Relaxed structures from a DFT study of an ordered monolayer of the aminosilane C8H21NSi (O-H* + R-SiMe2(NMe2) → O-SiMe2R* + HNMe2, R = butyl) on α-cristobalite SiO2(101) with 4.9 single silanols per nm²; 2.45 molecules per nm², 2 per cell

They can include metastable forms, forms that only their symmetry keeps from distorting, and reference structures, such as a clean host or a free molecule. Many lattices were held, and may come from another functional. Learned potentials proposed many of the starting structures, and made any amorphous part.

A slab (12 C, 36 H, 32 O and 18 Si atoms), relaxed in rev-vdW-DF2 with the first 20 atoms held:
98
Lattice="7.4545 -6.3459 0 5.4021 6.3459 0 0 0 36" pbc="T T F"
H 10.807 -0.359 1
H 7.08 2.814 1
H 5.457 -2.989 1.474
H 1.73 0.184 1.474
O 9.588 -2.071 2.332
O 5.86 1.102 2.332
Si 10.316 -0.631 2.355
Si 6.589 2.542 2.355
Si 5.981 -2.879 2.843
Si 2.254 0.294 2.843
O 9.267 0.518 2.774
O 5.539 3.691 2.774
O 7.454 -3.53 2.898
O 3.727 -0.357 2.898
Si 8.959 -3.156 3.345
O 6.11 -1.333 3.29
Si 5.232 0.017 3.345
O 2.383 1.84 3.29
O 11.533 -0.595 3.414
O 7.806 2.577 3.414
O 5.014 -3.668 3.896
O 1.286 -0.498 3.897
Si 9.107 1.713 3.871
Si 5.378 4.884 3.868
O 8.931 -2.499 4.847
O 5.27 0.678 4.829
O 5.178 4.244 5.349
O 8.944 1.094 5.368
O 4.07 -1.116 6.33
Si 4.736 0.37 6.33
O 7.781 -4.277 6.395
Si 8.452 -2.794 6.377
O 3.629 1.483 6.754
Si 5.856 4.364 6.829
O 7.372 -1.702 6.925
Si 9.594 1.235 6.859
O 7.343 3.708 6.86
O 11.069 0.558 6.958
O 4.361 -3.552 7.3
O 0.621 -0.425 7.257
Si 7.195 -5.41 7.401
O 9.735 -2.696 7.376
Si 3.433 -2.213 7.353
O 5.981 0.486 7.369
Si 3.52 2.701 7.839
Si 7.229 -0.412 7.919
O 8.608 0.464 7.898
O 4.902 3.56 7.875
O 7.331 -4.885 8.934
O 3.331 -1.628 8.878
H 4.15 -1.494 9.388
O 3.274 2.146 9.361
O 6.897 -0.808 9.461
H 2.374 1.812 9.537
H 10.532 -0.754 9.579
H 7.516 2.055 9.583
H 5.829 2.319 10.008
H 4.656 4.858 9.971
C 11.374 -0.734 10.292
H 10.042 2.266 10.293
Si 6.75 -5.386 10.435
C 6.793 1.967 10.415
H 6.012 -3.086 10.847
H 4.154 0.124 10.84
Si 6.647 0.137 10.849
C 5.528 -4.071 10.947
H 1.606 0.393 11.104
H 7.49 3.888 11.137
H 10.988 -1.053 11.275
H 8.844 -3.37 11.422
C 4.938 -0.302 11.489
C 8.211 -5.455 11.616
H 4.783 -1.389 11.583
C 7.25 2.893 11.558
H 8.958 -0.094 11.75
H 5.191 -4.19 11.99
H 8.195 2.517 11.992
C 7.946 -0.341 12.108
C 8.644 -4.11 12.221
H 7.914 -1.418 12.327
H 5.315 3.539 12.27
H 0.48 0.2 12.437
H 4.789 0.129 12.493
H 3.294 1.869 12.496
C 6.231 3.078 12.684
H 7.802 -3.698 12.81
H 7.779 0.2 13.055
C 2.424 2.132 13.121
H 5.919 2.095 13.085
H 10.342 -2.082 13.225
H 1.758 -1.448 13.445
H 2.283 1.291 13.828
C 6.789 3.931 13.824
C 10.172 -2.934 13.903
H 7.638 3.424 14.313
H 3.615 3.301 14.533
H 9.329 -2.668 14.562
H 6.031 4.139 14.596

A slab (12 C, 36 H, 32 O and 18 Si atoms), relaxed in rev-vdW-DF2 with the first 20 atoms held:
98
Lattice="9.1294 3.173 0 1.6749 9.5189 0 0 0 36" pbc="T T F"
H 7.08 2.814 1
H 3.353 5.987 1
H 7.132 6.53 1.474
H 3.405 9.703 1.474
O 2.133 4.275 2.332
O 7.535 10.621 2.332
Si 6.589 2.542 2.355
Si 2.862 5.715 2.355
O 5.539 3.691 2.774
Si 7.656 6.64 2.843
O 1.812 6.864 2.774
Si 3.929 9.813 2.843
O 9.129 5.989 2.898
O 5.402 9.162 2.898
O 2.383 1.84 3.29
Si 1.505 3.19 3.345
O 7.785 8.186 3.29
Si 6.907 9.536 3.345
O 4.078 5.75 3.414
O 9.481 12.096 3.414
Si 5.38 4.888 3.883
O 6.69 5.85 3.894
Si 1.647 8.058 3.865
O 2.961 9.017 3.895
O 1.484 3.855 4.838
O 6.981 10.154 4.847
O 1.4 7.437 5.345
O 5.201 4.325 5.405
Si 0.848 3.617 6.316
O 9.18 5.368 6.299
O 5.511 8.465 6.259
Si 6.296 9.897 6.292
O 3.575 1.599 6.558
O 8.973 7.992 6.749
Si 1.951 7.672 6.859
Si 5.693 4.502 6.959
O 3.407 6.97 7.036
O 7.169 3.866 7.202
O 2.157 9.253 7.17
O 2.057 3.608 7.412
Si 8.733 4.257 7.413
O 5.796 6.068 7.4
Si 4.926 7.448 7.396
O 7.402 9.944 7.489
Si 3.357 2.693 7.747
O 4.645 3.679 7.907
Si 8.761 9.135 7.905
O 10.031 10.169 7.902
O 5.003 8.241 8.817
O 9 4.812 8.931
O 2.992 1.877 9.136
H 0.816 1.752 9.174
H 5.002 10.474 9.166
O 8.583 8.522 9.389
H 2.438 5.438 9.574
H 4.722 5.492 10.003
H 2.27 7.623 10.149
H 2.292 3.778 10.204
H 6.355 6.043 10.333
C 2.1 4.836 10.43
Si 4.749 7.888 10.452
C 5.314 6.117 10.697
H 2.71 9.267 10.658
C 2.94 8.197 10.803
Si 9.428 8.288 10.828
H 8.423 6.05 10.892
H 6.706 9.335 10.917
H 2.716 5.098 11.303
H 4.756 3.53 11.414
C 5.742 9.151 11.411
H 9.293 10.743 11.365
H 5.21 10.113 11.49
H 6.469 3.812 11.729
C 8.741 6.76 11.676
H 2.694 7.95 11.849
C 9.21 9.799 11.927
H 1.508 2.584 12.05
C 5.455 4.012 12.123
C 5.209 5.524 12.109
H 7.83 7.033 12.24
H 5.941 8.8 12.438
H 8.238 9.793 12.439
H 8.759 4.133 12.482
H 4.212 5.728 12.548
C 0.604 2.88 12.615
H 9.993 9.806 12.705
H 5.932 6.017 12.786
C 9.14 4.804 13.274
H 0.958 3.572 13.405
H 5.479 2.306 13.489
C 5.297 3.391 13.509
H 3.563 10.078 13.559
H 4.278 3.553 13.9
H 8.261 5.095 13.877
C 1.013 0.879 14.148
H 6.004 3.836 14.23
H 2.238 9.499 14.598
H 1.383 1.515 14.969

A slab (12 C, 36 H, 32 O and 18 Si atoms), relaxed in rev-vdW-DF2 with the first 20 atoms held:
98
Lattice="7.4545 -6.3459 0 5.4021 6.3459 0 0 0 36" pbc="T T F"
H 10.807 -0.359 1
H 7.08 2.814 1
H 5.457 -2.989 1.474
H 1.73 0.184 1.474
O 9.588 -2.071 2.332
O 5.86 1.102 2.332
Si 10.316 -0.631 2.355
Si 6.589 2.542 2.355
Si 5.981 -2.879 2.843
Si 2.254 0.294 2.843
O 9.267 0.518 2.774
O 5.539 3.691 2.774
O 7.454 -3.53 2.898
O 3.727 -0.357 2.898
Si 8.959 -3.156 3.345
O 6.11 -1.333 3.29
Si 5.232 0.017 3.345
O 2.383 1.84 3.29
O 11.533 -0.595 3.414
O 7.806 2.577 3.414
O 5.014 -3.668 3.895
O 1.286 -0.496 3.896
Si 9.107 1.713 3.873
Si 5.379 4.885 3.868
O 5.263 0.687 4.821
O 8.934 -2.51 4.851
O 8.941 1.103 5.375
O 5.184 4.257 5.355
O 4.003 -1.047 6.348
Si 4.69 0.429 6.314
O 7.691 -4.211 6.43
Si 8.409 -2.752 6.375
O 3.602 1.579 6.686
O 7.349 -1.605 6.846
Si 5.827 4.416 6.846
Si 9.556 1.278 6.879
O 7.309 3.753 6.935
O 11.019 0.583 7.03
O 0.593 -0.364 7.244
O 4.341 -3.499 7.274
Si 7.148 -5.367 7.437
O 9.667 -2.663 7.41
Si 3.412 -2.163 7.379
O 5.923 0.555 7.364
Si 3.484 2.751 7.822
Si 7.176 -0.354 7.881
O 8.536 0.548 7.918
O 4.844 3.644 7.888
O 3.371 -1.598 8.916
O 7.317 -4.863 8.971
O 3.296 2.124 9.321
H 4.221 -1.41 9.354
O 6.812 -0.831 9.393
H 2.426 1.727 9.512
H 6.136 2.259 9.92
H 7.902 2.102 10.097
H 5.105 4.989 10.079
H 10.863 -0.918 10.281
H 10.099 2.128 10.379
Si 6.936 -5.282 10.553
C 6.936 1.858 10.564
C 11.875 -0.748 10.698
Si 6.718 0.02 10.853
H 4.261 0.266 10.916
H 5.909 -3.1 11.047
C 5.55 -4.14 11.073
H 8.883 -3.961 11.398
H 1.804 0.636 11.389
H 9.035 -0.207 11.494
H 6.887 2.396 11.528
C 8.468 -4.964 11.583
C 4.999 -0.239 11.562
H 4.353 3.02 11.626
H 8.215 -1.753 11.657
H 4.709 -1.294 11.684
C 8.118 -0.678 11.895
H 5.186 -4.354 12.092
H 10.285 -2.598 12.117
C 4.489 5.109 12.159
C 3.905 3.711 12.36
H 5.545 5.113 12.491
H 4.933 0.241 12.554
H 8.226 -5.024 12.657
H 11.415 -0.532 12.833
C 8.042 -0.491 13.42
H 6.189 -1.588 13.681
H 7.635 0.509 13.674
C 4.093 3.176 13.778
H 7.65 -2.556 13.888
H 9.06 -0.513 13.853
H 3.621 2.188 13.901
H 5.163 3.071 14.026
C 7.204 -1.569 14.113
H 3.647 3.853 14.526
C 7.117 -1.374 15.625
H 6.645 -0.41 15.874
H 6.524 -2.169 16.103
H 8.119 -1.381 16.084

A slab (8 H, 32 O and 16 Si atoms), relaxed in rev-vdW-DF2 with the first 20 atoms held:
56
Lattice="7.4545 -6.3459 0 5.4021 6.3459 0 0 0 36" pbc="T T F"
H 10.807 -0.359 1
H 7.08 2.814 1
H 5.457 -2.989 1.474
H 1.73 0.184 1.474
O 9.588 -2.071 2.332
O 5.86 1.102 2.332
Si 10.316 -0.631 2.355
Si 6.589 2.542 2.355
Si 5.981 -2.879 2.843
Si 2.254 0.294 2.843
O 9.267 0.518 2.774
O 5.539 3.691 2.774
O 7.454 -3.53 2.898
O 3.727 -0.357 2.898
Si 8.959 -3.156 3.345
O 6.11 -1.333 3.29
Si 5.232 0.017 3.345
O 2.383 1.84 3.29
O 11.533 -0.595 3.414
O 7.806 2.577 3.414
O 5.015 -3.672 3.896
O 1.288 -0.498 3.895
Si 9.105 1.714 3.88
Si 5.378 4.887 3.88
O 8.974 -2.507 4.836
O 5.249 0.666 4.835
O 8.899 1.142 5.393
O 5.175 4.316 5.394
O 7.501 -4.19 6.26
Si 8.28 -2.753 6.28
O 3.778 -1.017 6.259
Si 4.554 0.421 6.278
O 7.24 -1.543 6.601
O 3.513 1.631 6.598
Si 9.372 1.34 6.948
Si 5.645 4.513 6.949
O 10.849 0.712 7.199
O 7.123 3.887 7.202
O 4.114 -3.433 7.344
O 0.386 -0.26 7.347
Si 6.997 -5.218 7.435
O 9.435 -2.71 7.432
Si 3.272 -2.044 7.435
O 5.709 0.467 7.43
Si 7.018 -0.437 7.786
Si 3.291 2.733 7.786
O 8.31 0.549 7.902
O 4.582 3.721 7.901
O 7.228 -4.485 8.892
O 3.507 -1.314 8.892
H 8.143 -4.536 9.246
H 4.427 -1.355 9.235
O 6.631 -1.199 9.191
O 2.911 1.966 9.19
H 6.97 -2.108 9.324
H 3.245 1.055 9.317
